Relaxed point defects in In3AlP4 (P-43m)

Each is one defect in a periodic cell, named by the atoms that it adds and removes. Nearby atoms may have rearranged, and its site needn't be the most stable one. Unless it was free, the lattice is the bulk crystal's, which may come from another functional.

One P vacancy (Al6In18P23, charge +3), relaxed in r2SCAN:
47
Lattice="-5.7932 -5.7932 5.7932 -5.7932 5.7932 5.7932 -5.7932 0 -11.5864" pbc="T T T"
P -7.193 1.346 -7.183
In -8.37 -2.588 -6.077
Al -5.748 0.049 -5.774
In -8.727 2.863 -5.767
P -7.109 -1.333 -4.362
P -10.198 1.345 -4.406
P -4.396 1.412 -4.413
In -8.671 0.032 -2.886
In -2.929 -0.016 -2.928
In -11.551 2.866 -2.936
In -11.861 -2.59 -2.594
P -4.402 -1.371 -1.376
P -12.954 1.345 -1.398
P -7.17 1.399 -1.389
P -10.235 4.402 -1.383
P -10.148 -1.332 -1.327
In -8.669 -2.891 0.046
Al -5.811 -0.01 -0.015
In -8.672 2.878 0.021
Al -11.545 0.052 0.052
P -12.964 -1.391 1.34
P -7.162 -1.379 1.394
P -10.171 1.393 1.416
P -4.441 1.374 1.365
P -7.182 4.422 1.377
In -11.562 -2.905 2.906
In -5.79 -2.921 2.856
In -8.668 -0.018 2.913
In -2.95 0.022 2.853
In -11.525 2.896 2.904
In -5.831 2.863 2.856
In -14.184 -0.268 3.188
P -7.205 -4.388 4.379
P -10.202 -1.38 4.408
P -4.448 -1.397 4.403
P -7.169 1.378 4.415
P -4.392 4.371 4.376
P -12.918 1.434 4.454
Al -6.147 5.443 5.447
In -8.743 -2.925 5.79
Al -11.56 -0.016 5.812
Al -5.795 0.015 5.795
In -8.717 2.863 5.764
P -7.194 -1.395 7.137
P -10.203 1.381 7.169
P -7.211 4.371 7.207
In -8.724 0.02 8.656

One P vacancy (Al6In18P23, charge -3), relaxed in r2SCAN:
47
Lattice="-5.7932 -5.7932 5.7932 -5.7932 5.7932 5.7932 -5.7932 0 -11.5864" pbc="T T T"
P -7.095 -1.248 -10.234
In -8.692 -0.06 -8.597
P -10.161 -1.493 -7.074
P -7.233 1.395 -7.116
Al -11.563 -0.055 -5.766
Al -5.893 -0.063 -5.783
In -8.697 2.964 -5.763
Al -11.475 -5.375 -5.717
In -9.011 -3.567 -5.623
P -7.287 -1.549 -4.494
P -12.861 -1.506 -4.367
P -10.2 1.398 -4.403
P -4.48 1.386 -4.423
In -11.395 -3.545 -3.199
In -5.821 -2.884 -2.909
In -14.351 -0.063 -2.88
In -8.714 -0.11 -2.935
In -2.93 0.018 -2.938
In -11.552 2.974 -2.902
P -10.275 -1.53 -1.491
P -4.402 -1.375 -1.381
P -12.88 1.397 -1.416
P -7.202 1.37 -1.423
P -10.152 4.55 -1.447
P -16.019 -1.266 -1.317
Al -11.553 -0.061 -0.075
In -8.714 2.941 -0.067
In -8.715 -2.88 -0.02
Al -5.79 0.04 -0.007
P -7.178 -1.351 1.377
P -13.035 -1.25 1.426
P -10.191 1.384 1.352
P -4.393 1.381 1.416
P -7.162 4.398 1.389
In -14.619 0.534 2.758
In -5.773 -2.856 2.902
In -11.65 -2.836 2.864
In -8.682 0.042 2.907
In -5.745 2.934 2.954
P -7.232 -4.367 4.333
P -10.211 -1.365 4.423
P -7.145 1.386 4.444
P -12.894 1.411 4.501
In -8.668 -2.872 5.8
In -8.625 2.954 5.84
Al -11.539 0.035 5.851
P -10.116 1.392 7.228

One P vacancy (Al6In18P23, charge +1), relaxed in r2SCAN:
47
Lattice="-5.7932 -5.7932 5.7932 -5.7932 5.7932 5.7932 -5.7932 0 -11.5864" pbc="T T T"
In -8.702 -0.036 -8.615
P -7.125 1.399 -7.224
P -10.171 -1.482 -7.059
Al -11.569 -0.019 -5.78
Al -5.797 0.005 -5.817
In -8.663 2.892 -5.775
In -8.763 -3.033 -5.507
P -12.891 -1.455 -4.394
P -7.155 -1.384 -4.396
P -10.192 1.375 -4.397
P -4.456 1.433 -4.423
In -11.374 -2.949 -2.932
In -14.42 -0.016 -2.896
In -8.639 0.023 -2.885
In -2.96 0.014 -2.945
In -11.565 2.891 -2.86
P -10.181 4.526 -1.477
P -10.142 -1.366 -1.366
P -4.394 -1.372 -1.373
P -7.15 1.416 -1.377
P -13.009 1.404 -1.318
In -8.686 2.961 -0.059
In -8.648 -2.894 0.026
Al -11.584 0.005 -0.009
Al -5.791 0.003 0.006
P -10.177 1.414 1.347
P -7.138 -1.392 1.409
P -13.031 -1.289 1.388
P -4.399 1.348 1.418
P -7.187 4.434 1.378
In -14.582 0.295 2.754
In -5.739 -2.906 2.906
In -11.619 -2.825 2.902
In -8.678 0.013 2.876
In -11.546 2.908 2.903
In -5.826 2.871 2.861
P -7.212 -4.392 4.378
P -10.18 -1.372 4.415
P -12.956 1.411 4.4
P -7.161 1.366 4.419
P -4.389 4.378 4.381
Al -6.121 5.468 5.482
In -8.706 -2.906 5.83
Al -11.589 -0.003 5.777
In -8.717 2.851 5.778
P -10.188 1.344 7.19
P -7.214 4.364 7.214

One P vacancy (Al6In18P23, charge -1), relaxed in r2SCAN:
47
Lattice="-5.7932 -5.7932 5.7932 -5.7932 5.7932 5.7932 -5.7932 0 -11.5864" pbc="T T T"
In -8.779 -0.117 -8.499
P -7.22 1.403 -7.203
P -10.178 -1.6 -6.915
Al -5.763 0.046 -5.89
In -8.703 2.941 -5.796
Al -11.604 -0.063 -5.717
In -8.567 -3.22 -5.402
P -4.399 1.418 -4.452
P -7.062 -1.358 -4.449
P -10.191 1.385 -4.41
P -13.009 -1.419 -4.343
In -11.621 -3.446 -3.42
In -8.67 -0.066 -2.932
In -2.928 0.016 -2.922
In -11.536 2.948 -2.891
In -14.478 -0.003 -2.8
P -10.24 -1.613 -1.64
P -10.091 4.631 -1.599
P -12.887 1.388 -1.379
P -7.177 1.377 -1.403
P -4.383 -1.36 -1.348
P -16.095 -1.202 -1.178
Al -11.492 -0.124 -0.164
In -8.671 -2.874 -0.074
In -8.69 2.999 -0.118
Al -5.792 0.036 0.046
Al -0.238 0.195 0.233
P -12.918 -1.357 1.32
P -10.163 1.383 1.265
P -7.159 -1.394 1.396
P -7.177 4.418 1.391
P -1.491 -1.41 1.469
P -4.426 1.386 1.509
In -14.369 0.411 2.54
In -11.6 -2.889 2.868
In -8.679 0.033 2.864
In -11.502 2.918 2.876
In -5.795 -2.902 2.971
In -5.799 2.983 3.006
P -7.288 -4.37 4.42
P -10.231 -1.353 4.39
P -12.888 1.419 4.402
P -7.159 1.362 4.449
In -8.768 -2.854 5.832
Al -11.586 0.018 5.807
In -8.709 2.858 5.826
P -10.213 1.365 7.235

One P vacancy (Al6In18P23, charge +2, atomic moments summing to 0.4 μB), relaxed in r2SCAN:
47
Lattice="-5.7932 -5.7932 5.7932 -5.7932 5.7932 5.7932 -5.7932 0 -11.5864" pbc="T T T"
P -7.169 1.361 -7.195
P -10.222 -1.42 -7.143
In -8.562 -2.791 -5.832
Al -11.586 0.006 -5.789
Al -5.774 0.024 -5.789
In -8.692 2.876 -5.779
P -7.129 -1.353 -4.367
P -10.195 1.361 -4.406
P -4.425 1.421 -4.416
P -13 4.372 -4.378
In -8.66 0.03 -2.883
In -2.941 -0.003 -2.931
In -11.563 2.877 -2.9
In -11.64 -2.767 -2.764
P -4.398 -1.371 -1.372
P -12.974 1.363 -1.374
P -7.163 1.406 -1.38
P -10.22 4.442 -1.411
P -10.142 -1.348 -1.344
In -8.662 -2.892 0.035
Al -11.563 0.026 0.018
Al -5.801 -0.003 -0.003
In -8.673 2.918 -0.012
P -12.983 -1.358 1.355
P -7.156 -1.382 1.4
P -10.177 1.401 1.38
P -4.42 1.365 1.392
P -7.182 4.429 1.381
In -11.591 -2.869 2.909
In -5.774 -2.915 2.874
In -8.675 0 2.896
In -2.927 -0.008 2.905
In -11.534 2.901 2.905
In -5.826 2.873 2.864
In -14.37 -0.029 2.993
P -7.206 -4.391 4.38
P -10.193 -1.375 4.409
P -12.928 1.428 4.437
P -7.169 1.379 4.415
P -4.387 4.377 4.383
Al -6.103 5.485 5.491
In -8.728 -2.917 5.8
Al -11.572 -0.013 5.797
In -8.714 2.865 5.772
P -7.16 -1.417 7.151
P -10.193 1.364 7.18
In -8.678 -0.006 8.671

One P vacancy (Al6In18P23, charge -2, atomic moments summing to 0.5 μB), relaxed in r2SCAN:
47
Lattice="-5.7932 -5.7932 5.7932 -5.7932 5.7932 5.7932 -5.7932 0 -11.5864" pbc="T T T"
In -8.746 -0.084 -8.548
P -7.221 1.404 -7.174
P -10.174 -1.544 -6.996
Al -5.816 0.009 -5.847
In -8.696 2.953 -5.783
Al -11.586 -0.064 -5.732
Al -11.704 -5.527 -5.63
In -8.704 -3.301 -5.496
P -7.146 -1.42 -4.46
P -10.189 1.39 -4.41
P -4.442 1.419 -4.443
P -12.917 -1.488 -4.342
In -11.474 -3.555 -3.344
In -8.692 -0.079 -2.922
In -2.941 0.022 -2.937
In -11.542 2.955 -2.901
In -14.414 -0.045 -2.837
P -10.254 -1.575 -1.566
P -10.124 4.582 -1.522
P -4.394 -1.369 -1.366
P -12.876 1.387 -1.405
P -7.183 1.378 -1.41
P -16.065 -1.227 -1.237
In -8.683 -2.87 -0.05
Al -11.519 -0.098 -0.119
In -8.703 2.967 -0.091
Al -5.788 0.038 0.021
P -10.173 1.378 1.308
P -7.159 -1.376 1.392
P -1.424 -1.353 1.416
P -12.995 -1.284 1.377
P -7.176 4.41 1.391
P -4.413 1.389 1.464
In -14.534 0.495 2.644
In -5.78 -2.892 2.941
In -11.634 -2.849 2.863
In -8.677 0.032 2.886
In -11.551 2.909 2.879
In -5.777 2.962 2.986
P -7.272 -4.371 4.373
P -10.221 -1.359 4.408
P -12.896 1.415 4.441
P -7.153 1.368 4.451
In -8.717 -2.861 5.821
Al -11.572 0.022 5.822
In -8.683 2.891 5.83
P -10.168 1.362 7.231

One P vacancy (Al6In18P23, charge -4, atomic moments summing to 0.5 μB), relaxed in r2SCAN:
47
Lattice="-5.7932 -5.7932 5.7932 -5.7932 5.7932 5.7932 -5.7932 0 -11.5864" pbc="T T T"
P -7.098 -1.292 -10.227
In -8.663 -0.034 -8.621
P -7.161 1.411 -7.17
P -10.17 -1.419 -7.116
Al -5.873 -0.052 -5.783
Al -11.575 -0.017 -5.788
In -8.654 2.928 -5.792
Al -11.369 -5.447 -5.616
In -9.095 -3.464 -5.546
P -7.276 -1.499 -4.48
P -12.888 -1.437 -4.38
P -10.199 1.412 -4.408
P -4.44 1.373 -4.418
In -11.314 -3.449 -3.292
In -5.855 -2.886 -2.903
In -8.72 -0.088 -2.926
In -14.375 -0.035 -2.866
In -2.893 0.026 -2.904
In -11.579 2.937 -2.868
P -10.276 -1.482 -1.466
P -4.411 -1.381 -1.383
P -12.936 1.414 -1.357
P -7.192 1.377 -1.408
P -10.167 4.495 -1.409
P -15.999 -1.309 -1.329
In -8.714 -2.89 -0.051
Al -11.566 -0.048 -0.057
Al -5.787 0.031 -0.005
In -8.72 2.923 -0.039
P -7.183 -1.363 1.373
P -13.005 -1.297 1.422
P -10.207 1.386 1.376
P -4.382 1.384 1.389
P -7.16 4.396 1.388
In -14.732 0.412 2.651
In -11.621 -2.859 2.861
In -5.78 -2.855 2.926
In -8.688 0.033 2.903
In -5.728 2.929 2.934
P -7.168 -4.406 4.399
P -10.205 -1.371 4.424
P -12.956 1.358 4.435
P -7.166 1.41 4.421
In -8.641 -2.869 5.798
Al -11.569 0.042 5.825
In -8.652 2.944 5.855
P -10.162 1.386 7.225

One Al vacancy (Al5In18P24, charge -3), relaxed in r2SCAN:
47
Lattice="-5.7932 -5.7932 5.7932 -5.7932 5.7932 5.7932 -5.7932 0 -11.5864" pbc="T T T"
P -7.168 1.368 -7.213
In -8.733 2.92 -5.913
Al -5.788 0.008 -5.831
In -8.747 -2.942 -5.72
P -10.276 -4.472 -4.477
P -12.885 4.471 -4.491
P -7.162 -1.366 -4.423
P -10.21 1.411 -4.416
P -4.415 1.384 -4.422
In -11.513 -2.937 -2.951
In -5.788 -2.869 -2.878
In -8.709 0.008 -2.919
In -11.702 2.918 -2.935
In -14.528 -0.112 -2.848
In -2.838 0.089 -2.849
P -10.218 -1.357 -1.365
P -4.371 -1.385 -1.381
P -12.997 1.367 -1.366
P -7.18 1.393 -1.398
P -10.206 4.401 -1.416
In -8.69 -2.881 -0.002
Al -11.618 0.011 0.019
Al -5.763 0.011 -0.019
In -8.69 2.925 -0.003
P -13.008 -1.387 1.379
P -7.162 -1.358 1.365
P -10.199 1.393 1.396
P -4.38 1.367 1.363
P -7.173 4.398 1.415
In -2.851 -0.112 2.845
In -14.538 0.089 2.846
In -11.589 -2.87 2.877
In -5.862 -2.937 2.946
In -8.67 0.008 2.916
In -5.673 2.919 2.932
P -10.217 -1.366 4.422
P -4.417 -1.391 4.418
P -12.962 1.383 4.421
P -7.166 1.411 4.413
P -7.099 -4.473 4.473
P -4.496 4.476 4.49
In -8.63 -2.944 5.714
Al -11.592 0.007 5.832
Al -5.793 -0.002 5.793
In -8.646 2.917 5.906
P -7.168 -1.392 7.167
P -10.209 1.368 7.21

One Al vacancy (Al5In18P24, charge -2, atomic moments summing to 0.5 μB), loosely relaxed in r2SCAN:
47
Lattice="-5.7932 -5.7932 5.7932 -5.7932 5.7932 5.7932 -5.7932 0 -11.5864" pbc="T T T"
P -7.185 -1.343 -10.176
P -7.178 1.386 -7.191
In -8.727 2.958 -5.902
In -8.755 -2.979 -5.751
Al -5.806 -0.006 -5.827
P -10.265 -4.507 -4.427
P -7.19 -1.393 -4.435
P -10.191 1.415 -4.433
P -4.433 1.381 -4.433
In -11.533 -2.944 -2.942
In -5.797 -2.879 -2.894
In -14.493 -0.113 -2.88
In -8.707 0 -2.922
In -2.867 0.081 -2.883
In -11.601 2.918 -2.912
P -10.217 -1.367 -1.379
P -4.396 -1.373 -1.405
P -12.985 1.376 -1.397
P -7.178 1.385 -1.404
P -10.179 4.41 -1.391
P -16.057 -1.276 -1.319
In -8.696 -2.886 -0.004
Al -11.6 0.018 0.01
Al -5.781 0.002 -0.01
In -8.669 2.912 0.006
P -12.989 -1.377 1.379
P -7.165 -1.384 1.381
P -10.189 1.392 1.395
P -4.411 1.386 1.366
P -7.167 4.417 1.406
In -11.583 -2.871 2.879
In -8.668 0.002 2.915
In -2.919 -0.023 2.904
In -14.497 0.069 2.877
In -5.682 2.962 2.932
In -5.856 -2.971 2.951
P -10.206 -1.368 4.424
P -4.433 -1.414 4.426
P -12.951 1.391 4.429
P -7.15 1.42 4.396
P -7.14 -4.508 4.471
In -8.643 -2.952 5.723
Al -11.572 0.016 5.826
Al -5.793 0.008 5.792
In -8.662 2.928 5.815
P -7.153 -1.407 7.147
P -10.176 1.386 7.207

One In vacancy (Al6In17P24, charge -3), relaxed in r2SCAN:
47
Lattice="-5.7932 -5.7932 5.7932 -5.7932 5.7932 5.7932 -5.7932 0 -11.5864" pbc="T T T"
In -8.58 0.049 -8.597
P -6.982 1.487 -7.301
P -10.193 -1.367 -7.174
In -8.578 2.8 -5.868
Al -5.903 0.019 -5.82
In -8.798 -2.992 -5.728
P -7.237 -1.402 -4.394
P -10.192 1.393 -4.432
P -4.428 1.37 -4.425
P -12.95 4.421 -4.426
P -10.394 -4.302 -4.292
P -12.778 -1.489 -4.312
In -14.36 -0.079 -2.971
In -5.846 -2.891 -2.882
In -2.896 0.027 -2.899
In -11.586 2.882 -2.898
In -8.809 -0.076 -2.832
P -10.39 -1.486 -1.487
P -15.931 -1.398 -1.401
P -4.411 -1.379 -1.377
P -12.979 1.388 -1.367
P -7.183 1.37 -1.396
P -10.222 4.424 -1.372
In -8.804 -2.818 -0.078
Al -17.27 0.02 0.024
Al -11.534 -0.033 -0.041
Al -5.784 0.024 0.019
In -8.702 2.895 -0.018
P -12.98 -1.367 1.375
P -7.181 -1.394 1.37
P -10.216 1.405 1.406
P -4.343 1.376 1.377
P -7.174 4.412 1.374
In -14.59 0.051 2.797
In -11.601 -2.888 2.879
In -5.776 -2.89 2.908
In -8.69 0.002 2.895
In -5.734 2.903 2.878
P -7.157 -4.423 4.421
P -10.199 -1.393 4.421
P -13.035 1.376 4.412
P -7.159 1.405 4.381
Al -11.596 0.024 5.773
Al -5.843 -0.032 5.831
In -8.675 2.894 5.803
In -8.574 -2.817 5.865
P -10.193 1.369 7.184

One In vacancy (Al6In17P24, charge -2, atomic moments summing to 0.5 μB), relaxed in r2SCAN:
47
Lattice="-5.7932 -5.7932 5.7932 -5.7932 5.7932 5.7932 -5.7932 0 -11.5864" pbc="T T T"
In -8.561 0.056 -8.62
P -6.969 1.485 -7.277
In -8.57 2.822 -5.858
Al -11.587 -0.003 -5.785
Al -5.881 0.009 -5.808
In -8.811 -2.974 -5.735
P -7.235 -1.41 -4.406
P -10.182 1.408 -4.435
P -4.436 1.365 -4.41
P -10.411 -4.303 -4.307
P -12.782 -1.435 -4.339
In -5.848 -2.898 -2.881
In -14.376 -0.064 -2.935
In -8.792 -0.065 -2.873
In -2.893 0.02 -2.898
In -11.585 2.892 -2.898
In -5.807 2.904 -2.894
P -10.385 -1.434 -1.456
P -15.934 -1.405 -1.394
P -4.412 -1.386 -1.384
P -12.99 1.407 -1.364
P -7.193 1.358 -1.391
P -10.22 4.417 -1.363
In -8.807 -2.865 -0.074
Al -17.284 0.01 0.015
Al -11.591 -0.005 -0.01
Al -5.785 0.01 0.01
In -8.7 2.888 -0.012
P -12.989 -1.363 1.401
P -7.196 -1.399 1.354
P -10.22 1.394 1.403
P -4.347 1.368 1.378
P -7.173 4.404 1.378
In -14.611 0.055 2.816
In -5.773 -2.889 2.889
In -8.691 -0.007 2.894
In -5.734 2.897 2.875
P -7.144 -4.426 4.408
P -10.185 -1.398 4.438
P -4.39 -1.36 4.39
P -13.032 1.366 4.406
P -7.158 1.395 4.382
Al -11.595 0.013 5.781
In -8.677 2.89 5.796
In -8.566 -2.86 5.863
P -10.184 1.361 7.178
P -7.156 4.416 7.153

One interstitial P atom (Al6In18P25, charge +1), loosely relaxed in r2SCAN:
49
Lattice="-5.7932 -5.7932 5.7932 -5.7932 5.7932 5.7932 -5.7932 0 -11.5864" pbc="T T T"
P -7.007 1.199 -7.344
In -8.666 -2.85 -5.824
Al -5.694 -0.075 -5.808
In -8.733 1.877 -5.787
P -9.225 4.194 -5.21
P -10.195 -4.281 -4.388
P -7.146 -1.367 -4.416
P -4.434 1.394 -4.412
P -10.414 0.993 -4.233
In -14.353 0.177 -2.964
In -11.409 3.047 -3.049
In -11.609 -2.764 -2.92
In -5.744 -2.828 -2.881
In -2.882 0.053 -2.889
In -8.637 -0.12 -2.774
P -12.876 1.575 -1.479
P -4.382 -1.313 -1.373
P -15.913 -1.079 -1.37
P -7.161 1.437 -1.425
P -10.059 4.429 -1.392
P -7.115 -4.264 -1.29
P -10.241 -1.379 -1.299
Al -11.531 0.212 -0.088
Al -5.797 0.053 -0.017
In -8.582 2.937 0.042
In -8.71 -2.857 0.08
P -13.004 -1.039 1.315
P -7.186 -1.309 1.367
P -4.427 1.411 1.395
P -10.16 1.477 1.39
P -7.094 4.458 1.454
In -11.683 -2.82 2.764
In -5.798 -2.84 2.838
In -2.886 -0.076 2.764
In -8.682 0.055 2.884
In -14.453 0.247 3.021
In -5.698 2.941 2.993
P -10.289 -1.32 4.32
P -7.218 -4.279 4.37
P -4.398 -1.369 4.362
P -7.15 1.4 4.413
In -8.836 -2.877 5.716
Al -5.906 -0.14 5.746
In -8.679 2.922 5.747
Al -5.828 -5.587 5.776
Al -11.569 0.052 5.807
P -7.314 -1.43 7.134
P -7.117 4.444 7.05
P -10.183 1.444 7.154

One interstitial P atom (Al6In18P25, charge +3), relaxed in r2SCAN:
49
Lattice="-5.7932 -5.7932 5.7932 -5.7932 5.7932 5.7932 -5.7932 0 -11.5864" pbc="T T T"
In -8.64 0.01 -8.736
P -10.268 -1.485 -7.105
P -7.224 1.322 -7.11
P -11.58 -2.928 -5.795
In -8.463 -2.933 -5.79
Al -5.774 -0.024 -5.762
Al -11.587 0.112 -5.79
In -8.698 2.889 -5.762
P -10.273 -4.359 -4.477
P -7.131 -1.38 -4.358
P -10.179 1.374 -4.39
P -4.421 1.392 -4.406
P -12.977 4.339 -4.391
In -2.96 -0.054 -2.957
In -14.525 0.002 -2.853
In -8.684 -0.017 -2.884
In -11.543 2.881 -2.897
In -5.833 2.878 -2.91
In -11.594 -2.924 -2.681
P -4.397 -1.371 -1.358
P -12.9 1.309 -1.432
P -7.193 1.387 -1.387
P -10.216 4.417 -1.385
P -10.171 -1.375 -1.342
In -8.691 -2.933 0.001
Al -11.552 -0.012 0.033
Al -5.829 -0.011 -0.026
In -8.69 2.9 0
P -7.208 -1.379 1.346
P -12.982 -1.375 1.367
P -4.484 1.316 1.435
P -10.187 1.389 1.389
P -7.165 4.413 1.388
In -5.784 -2.924 2.685
In -8.693 -0.015 2.884
In -11.542 2.881 2.916
In -5.836 2.884 2.903
In -14.413 -0.054 2.964
P -10.246 -1.377 4.36
P -12.955 1.395 4.414
P -7.2 1.374 4.394
P -4.403 4.346 4.395
P -7.108 -4.361 4.482
In -8.915 -2.931 5.794
Al -11.605 -0.026 5.768
In -8.686 2.884 5.765
Al -5.797 5.644 5.799
P -7.108 -1.488 7.108
P -10.155 1.316 7.119

One interstitial P atom (Al6In18P25, charge -1), loosely relaxed in r2SCAN:
49
Lattice="-5.7932 -5.7932 5.7932 -5.7932 5.7932 5.7932 -5.7932 0 -11.5864" pbc="T T T"
P -7.197 1.447 -7.305
Al -5.819 0.099 -5.945
In -8.769 -2.84 -5.828
In -8.709 2.862 -5.832
P -10.322 -4.424 -4.559
P -7.241 -1.197 -4.6
P -4.421 1.392 -4.499
P -10.246 1.399 -4.435
In -5.847 -2.715 -3.108
In -2.918 0.021 -2.965
In -11.653 2.919 -2.959
In -11.533 -2.859 -2.949
In -8.731 0.013 -2.924
In -5.789 2.871 -2.938
In -14.391 -0.044 -2.791
P -7.877 -3.855 -2.159
P -4.464 -1.323 -1.458
P -10.289 -1.27 -1.382
P -7.208 1.401 -1.432
P -10.239 4.399 -1.433
P -12.986 1.461 -1.346
P -6.385 -4.013 -0.525
Al -0.095 -0.014 -0.105
In -8.734 -2.794 0.029
Al -5.832 0.035 -0.034
Al -11.642 0.077 0.001
In -8.734 2.865 -0.031
P -12.97 -1.421 1.324
P -1.464 -1.387 1.308
P -7.227 -1.26 1.41
P -10.249 1.407 1.404
P -4.426 1.388 1.352
P -7.221 4.301 1.422
In -14.631 -0.112 2.687
In -5.821 -2.891 2.793
In -2.923 -0.004 2.854
In -5.82 2.829 2.915
In -8.738 0.06 2.958
P -7.206 -4.394 4.309
P -10.189 -1.456 4.4
P -4.48 -1.344 4.356
P -4.436 4.379 4.398
P -7.235 1.414 4.46
In -8.665 -2.933 5.774
Al -5.836 0.016 5.777
In -8.858 2.871 5.77
Al -11.454 -0.203 5.992
P -7.176 -1.383 7.157
P -10.096 1.297 7.33

One interstitial P atom (Al6In18P25, charge -3), relaxed in r2SCAN:
49
Lattice="-5.7932 -5.7932 5.7932 -5.7932 5.7932 5.7932 -5.7932 0 -11.5864" pbc="T T T"
In -8.622 -0.038 -8.668
P -7.103 1.515 -7.329
P -10.2 -1.381 -7.149
Al -5.647 0.209 -5.988
Al -11.581 0.02 -5.794
In -8.628 2.879 -5.782
In -8.727 -2.857 -5.595
P -10.467 -4.674 -4.695
P -6.956 -1.081 -4.673
P -12.892 -1.384 -4.399
P -10.173 1.365 -4.408
P -8.645 -2.968 -2.965
In -11.318 -2.857 -2.977
In -2.994 -0.034 -3.022
In -6.025 -2.84 -2.89
In -8.653 -0.166 -2.933
In -11.565 2.892 -2.892
In -14.379 -0.034 -2.788
P -10.128 4.468 -1.479
P -4.476 -1.392 -1.416
P -7.174 1.361 -1.408
P -13.007 1.488 -1.295
P -10.342 -1.135 -1.19
In -8.585 -2.855 -0.223
Al -5.772 0.021 -0.01
In -8.725 2.879 -0.044
Al -11.669 0.154 0.145
P -10.115 -4.274 1.275
P -7.143 -1.376 1.356
P -13.004 -1.334 1.443
P -4.341 1.331 1.372
P -7.175 4.271 1.442
P -10.246 1.49 1.488
In -11.578 -2.902 2.874
In -5.782 -2.919 2.899
In -8.733 -0.037 2.865
In -14.471 0.215 2.867
In -5.783 2.752 2.892
P -7.237 -4.507 4.287
P -4.405 4.282 4.347
P -10.116 -1.495 4.45
P -7.222 1.328 4.41
P -12.704 1.135 4.666
Al -5.957 5.575 5.616
In -8.564 -2.969 5.81
In -8.814 2.808 5.756
Al -11.446 -0.206 5.972
P -7.268 4.272 7.127
P -10.142 1.284 7.288

One interstitial P atom (Al6In18P25, charge +2, atomic moments summing to 0.5 μB), loosely relaxed in r2SCAN:
49
Lattice="-5.7932 -5.7932 5.7932 -5.7932 5.7932 5.7932 -5.7932 0 -11.5864" pbc="T T T"
In -8.659 -0.005 -8.715
P -10.168 -1.406 -7.199
P -7.189 1.344 -7.143
In -8.579 -2.891 -5.836
Al -11.531 0.03 -5.84
Al -5.784 -0.023 -5.773
In -8.686 2.872 -5.776
P -12.915 -1.437 -4.46
P -10.208 -4.395 -4.439
P -7.149 -1.395 -4.388
P -10.182 1.364 -4.409
P -4.42 1.389 -4.416
P -12.971 4.359 -4.404
In -2.975 -0.074 -2.954
In -14.523 0 -2.854
In -8.656 0.004 -2.906
In -11.561 2.869 -2.915
In -5.822 2.894 -2.923
In -11.544 -2.886 -2.648
P -4.407 -1.4 -1.36
P -12.928 1.337 -1.417
P -7.17 1.397 -1.391
P -10.225 4.396 -1.383
P -10.133 -1.33 -1.32
In -8.671 -2.916 0.022
Al -11.564 0.015 0.029
Al -5.811 -0.009 -0.023
In -8.689 2.898 -0.009
P -12.984 -1.37 1.36
P -7.169 -1.387 1.364
P -4.446 1.337 1.402
P -10.186 1.399 1.392
P -7.167 4.412 1.38
In -5.733 -2.883 2.796
In -8.662 0.006 2.864
In -11.567 2.884 2.906
In -5.821 2.871 2.884
In -14.428 -0.07 2.973
P -10.253 -1.328 4.334
P -7.142 -4.394 4.408
P -12.969 1.393 4.414
P -7.169 1.364 4.397
P -4.397 4.341 4.387
In -8.94 -2.897 5.749
Al -11.602 0 5.782
In -8.671 2.869 5.772
Al -5.788 5.639 5.788
P -6.081 -3.207 6.078
P -10.167 1.339 7.143

One interstitial P atom (Al6In18P25, charge +4, atomic moments summing to 0.5 μB), loosely relaxed in r2SCAN:
49
Lattice="-5.7932 -5.7932 5.7932 -5.7932 5.7932 5.7932 -5.7932 0 -11.5864" pbc="T T T"
P -10.306 -1.535 -7.059
P -7.241 1.309 -7.096
P -11.583 -2.924 -5.791
In -8.425 -2.936 -5.791
Al -5.776 -0.027 -5.761
Al -11.587 0.132 -5.79
In -8.706 2.887 -5.751
Al -11.588 5.628 -5.789
P -10.311 -4.32 -4.517
P -7.118 -1.384 -4.351
P -10.176 1.371 -4.385
P -4.443 1.416 -4.419
P -12.97 4.322 -4.393
In -3.012 -0.072 -3.002
In -8.681 -0.023 -2.887
In -11.525 2.884 -2.896
In -5.854 2.882 -2.908
In -14.563 0.032 -2.806
In -11.599 -2.931 -2.646
P -12.879 1.304 -1.442
P -7.199 1.385 -1.384
P -10.213 4.429 -1.386
P -10.168 -1.375 -1.342
P -4.389 -1.36 -1.347
In -8.691 -2.929 0.001
Al -11.542 -0.011 0.036
Al -5.839 -0.012 -0.029
In -8.689 2.899 0.001
P -7.21 -1.379 1.347
P -12.988 -1.364 1.354
P -4.503 1.307 1.445
P -10.18 1.388 1.388
P -7.168 4.427 1.39
In -5.781 -2.935 2.652
In -2.806 0.042 2.801
In -8.695 -0.02 2.887
In -11.522 2.884 2.914
In -5.853 2.888 2.902
In -14.363 -0.073 3.007
P -10.261 -1.379 4.354
P -12.936 1.418 4.424
P -7.201 1.372 4.388
P -4.409 4.328 4.397
P -7.07 -4.321 4.523
In -8.953 -2.933 5.793
Al -11.604 -0.026 5.767
In -8.677 2.883 5.754
P -7.075 -1.532 7.065
P -10.138 1.304 7.104
